Relaxed crystal structures

Ca3Ga2As2Te2 (R-3m), relaxed in r2SCAN+rVV10:
{"group": "R-3m", "cell": {"a": 4.178, "c": 47.294}, "sites": [["Ca", "3a", 0, 0, 0], ["Ca", "6c", 0, 0, 0.2515], ["Te", "6c", 0, 0, 0.3743], ["As", "6c", 0, 0, 0.1209], ["Ga", "6c", 0, 0, 0.4744]]}

Na3Sr2GaAs2Te2 (Ibam), relaxed in r2SCAN+rVV10:
{"group": "Ibam", "cell": {"a": 6.65, "b": 26.359, "c": 6.578}, "sites": [["Ga", "4a", 0, 0, 0.25], ["Na", "4b", 0.5, 0, 0.25], ["As", "8j", 0.2059, 0.0525, 0], ["Na", "8j", 0.7745, 0.0806, 0], ["Sr", "8j", 0.2428, 0.1819, 0], ["Te", "8j", 0.7417, 0.1909, 0]]}

NaSr3GaAs2Te2 (P21/c), relaxed in r2SCAN+rVV10:
{"group": "P2_1/c", "cell": {"a": 15.312, "b": 9.216, "c": 7.829, "beta": 99.75}, "sites": [["Ga", "4e", 0.0613, 0.1362, 0.947], ["Na", "4e", 0.0638, 0.6146, 0.9355], ["As", "4e", 0.1062, 0.8967, 0.0954], ["As", "4e", 0.12, 0.1461, 0.6474], ["Sr", "4e", 0.2389, 0.1227, 0.3417], ["Sr", "4e", 0.2359, 0.6192, 0.3268], ["Sr", "4e", 0.4983, 0.1237, 0.7494], ["Te", "4e", 0.3693, 0.1227, 0.0448], ["Te", "4e", 0.368, 0.6309, 0.039]]}

NaSr3GaAs2Te2 (P21/c), relaxed in r2SCANh:
{"group": "P2_1/c", "cell": {"a": 15.358, "b": 9.261, "c": 7.856, "beta": 99.59}, "sites": [["Ga", "4e", 0.0609, 0.1358, 0.9478], ["Na", "4e", 0.0642, 0.6149, 0.9366], ["As", "4e", 0.1058, 0.8976, 0.0949], ["As", "4e", 0.1193, 0.1473, 0.6484], ["Sr", "4e", 0.2391, 0.1232, 0.3422], ["Sr", "4e", 0.2366, 0.6175, 0.3287], ["Sr", "4e", 0.4989, 0.1237, 0.7498], ["Te", "4e", 0.3699, 0.1236, 0.0455], ["Te", "4e", 0.3678, 0.6305, 0.0396]]}

NaBa3GaAs2Te2 (P21/c), relaxed in r2SCAN+rVV10:
{"group": "P2_1/c", "cell": {"a": 16.131, "b": 9.524, "c": 8.075, "beta": 99.62}, "sites": [["Ga", "4e", 0.0595, 0.1349, 0.95], ["Na", "4e", 0.0602, 0.6158, 0.9325], ["As", "4e", 0.0987, 0.8974, 0.0928], ["As", "4e", 0.1138, 0.1475, 0.6452], ["Ba", "4e", 0.2337, 0.1206, 0.3414], ["Ba", "4e", 0.2311, 0.6174, 0.3256], ["Ba", "4e", 0.4981, 0.1223, 0.7488], ["Te", "4e", 0.3661, 0.1238, 0.0439], ["Te", "4e", 0.3661, 0.6337, 0.039]]}

NaCa3GaAs2Te2 (P21/c), relaxed in r2SCAN+rVV10:
{"group": "P2_1/c", "cell": {"a": 14.588, "b": 8.917, "c": 7.588, "beta": 99.78}, "sites": [["Ga", "4e", 0.0627, 0.137, 0.9454], ["Na", "4e", 0.0669, 0.6138, 0.9384], ["As", "4e", 0.1145, 0.8951, 0.0987], ["As", "4e", 0.127, 0.1455, 0.6497], ["Ca", "4e", 0.2437, 0.1237, 0.3413], ["Ca", "4e", 0.2405, 0.62, 0.3286], ["Ca", "4e", 0.4988, 0.1243, 0.7496], ["Te", "4e", 0.3721, 0.1226, 0.0451], ["Te", "4e", 0.3697, 0.6293, 0.0398]]}

NaLi2Sr2GaAs2Te2 (P21/c), relaxed in r2SCAN+rVV10:
{"group": "P2_1/c", "cell": {"a": 14.966, "b": 9.145, "c": 7.776, "beta": 89.81}, "sites": [["Ga", "4e", 0.062, 0.1362, 0.9254], ["Na", "4e", 0.064, 0.6149, 0.9149], ["As", "4e", 0.1074, 0.8962, 0.0602], ["As", "4e", 0.1213, 0.1455, 0.6066], ["Sr", "4e", 0.2421, 0.1225, 0.2605], ["Sr", "4e", 0.2392, 0.6201, 0.2478], ["Te", "4e", 0.3754, 0.1234, 0.9197], ["Te", "4e", 0.3744, 0.6292, 0.9165], ["Li", "4e", 0.4366, 0.1249, 0.5834], ["Li", "4e", 0.4378, 0.6241, 0.5823]]}

NaSr3GaSb2Te2 (P21/c), relaxed in r2SCAN+rVV10:
{"group": "P2_1/c", "cell": {"a": 15.67, "b": 9.547, "c": 8.15, "beta": 100.06}, "sites": [["Ga", "4e", 0.0643, 0.1403, 0.9419], ["Na", "4e", 0.0647, 0.6151, 0.9358], ["Sb", "4e", 0.1134, 0.8955, 0.0974], ["Sb", "4e", 0.128, 0.1415, 0.6464], ["Sr", "4e", 0.2532, 0.1213, 0.3444], ["Sr", "4e", 0.2494, 0.6273, 0.3261], ["Sr", "4e", 0.4978, 0.1249, 0.7509], ["Te", "4e", 0.3748, 0.1205, 0.0451], ["Te", "4e", 0.3762, 0.6295, 0.0403]]}

NaCa3GaSb2Te2 (P21/c), relaxed in r2SCAN:
{"group": "P2_1/c", "cell": {"a": 15.037, "b": 9.297, "c": 7.966, "beta": 100.17}, "sites": [["Ga", "4e", 0.064, 0.1419, 0.9412], ["Na", "4e", 0.0665, 0.6145, 0.9356], ["Sb", "4e", 0.122, 0.8954, 0.0994], ["Sb", "4e", 0.1359, 0.1416, 0.6507], ["Ca", "4e", 0.2585, 0.122, 0.3452], ["Ca", "4e", 0.2541, 0.6292, 0.3268], ["Ca", "4e", 0.4981, 0.1253, 0.7517], ["Te", "4e", 0.3777, 0.1202, 0.0458], ["Te", "4e", 0.3781, 0.6282, 0.0407]]}

NaSr3GaSbAsTe2 (P21/c), relaxed in r2SCAN+rVV10:
{"group": "P2_1/c", "cell": {"a": 15.432, "b": 9.41, "c": 8.03, "beta": 99.8}, "sites": [["Ga", "4e", 0.0585, 0.1288, 0.9474], ["Na", "4e", 0.0697, 0.6248, 0.9311], ["As", "4e", 0.1091, 0.8987, 0.0947], ["Sb", "4e", 0.1227, 0.142, 0.6453], ["Sr", "4e", 0.247, 0.1157, 0.3377], ["Sr", "4e", 0.2418, 0.6222, 0.3345], ["Sr", "4e", 0.4983, 0.1232, 0.749], ["Te", "4e", 0.3729, 0.1235, 0.0434], ["Te", "4e", 0.3712, 0.6319, 0.0427]]}

NaSr3GaSbAsTe2 (P21/c), relaxed in r2SCAN+rVV10:
{"group": "P2_1/c", "cell": {"a": 15.575, "b": 9.39, "c": 7.921, "beta": 100.15}, "sites": [["Ga", "4e", 0.0675, 0.1471, 0.9397], ["Na", "4e", 0.0596, 0.6071, 0.9416], ["Sb", "4e", 0.11, 0.8939, 0.0978], ["As", "4e", 0.1248, 0.146, 0.646], ["Sr", "4e", 0.2446, 0.1273, 0.3465], ["Sr", "4e", 0.2446, 0.6206, 0.3209], ["Sr", "4e", 0.498, 0.1251, 0.751], ["Te", "4e", 0.3717, 0.1211, 0.0466], ["Te", "4e", 0.3727, 0.6287, 0.0367]]}

K2NaSr2GaAs2Te2 (Ibam), relaxed in r2SCAN:
{"group": "Ibam", "cell": {"a": 6.682, "b": 29.226, "c": 6.622}, "sites": [["Ga", "4a", 0, 0, 0.25], ["Na", "4b", 0.5, 0, 0.25], ["As", "8j", 0.2043, 0.0483, 0], ["K", "8j", 0.7407, 0.0819, 0], ["Sr", "8j", 0.2416, 0.1905, 0], ["Te", "8j", 0.7425, 0.1954, 0]]}

NaBaSr2GaSbAsTe2 (P21/c), relaxed in r2SCAN+rVV10:
{"group": "P2_1/c", "cell": {"a": 15.727, "b": 9.493, "c": 8.103, "beta": 100.04}, "sites": [["Ga", "4e", 0.0586, 0.1257, 0.9444], ["Na", "4e", 0.067, 0.6223, 0.931], ["As", "4e", 0.1058, 0.8987, 0.0969], ["Sb", "4e", 0.1221, 0.1479, 0.6397], ["Sr", "4e", 0.2493, 0.1182, 0.3382], ["Ba", "4e", 0.2399, 0.6245, 0.3301], ["Sr", "4e", 0.4987, 0.1243, 0.754], ["Te", "4e", 0.3746, 0.1265, 0.0468], ["Te", "4e", 0.3767, 0.6256, 0.0388]]}
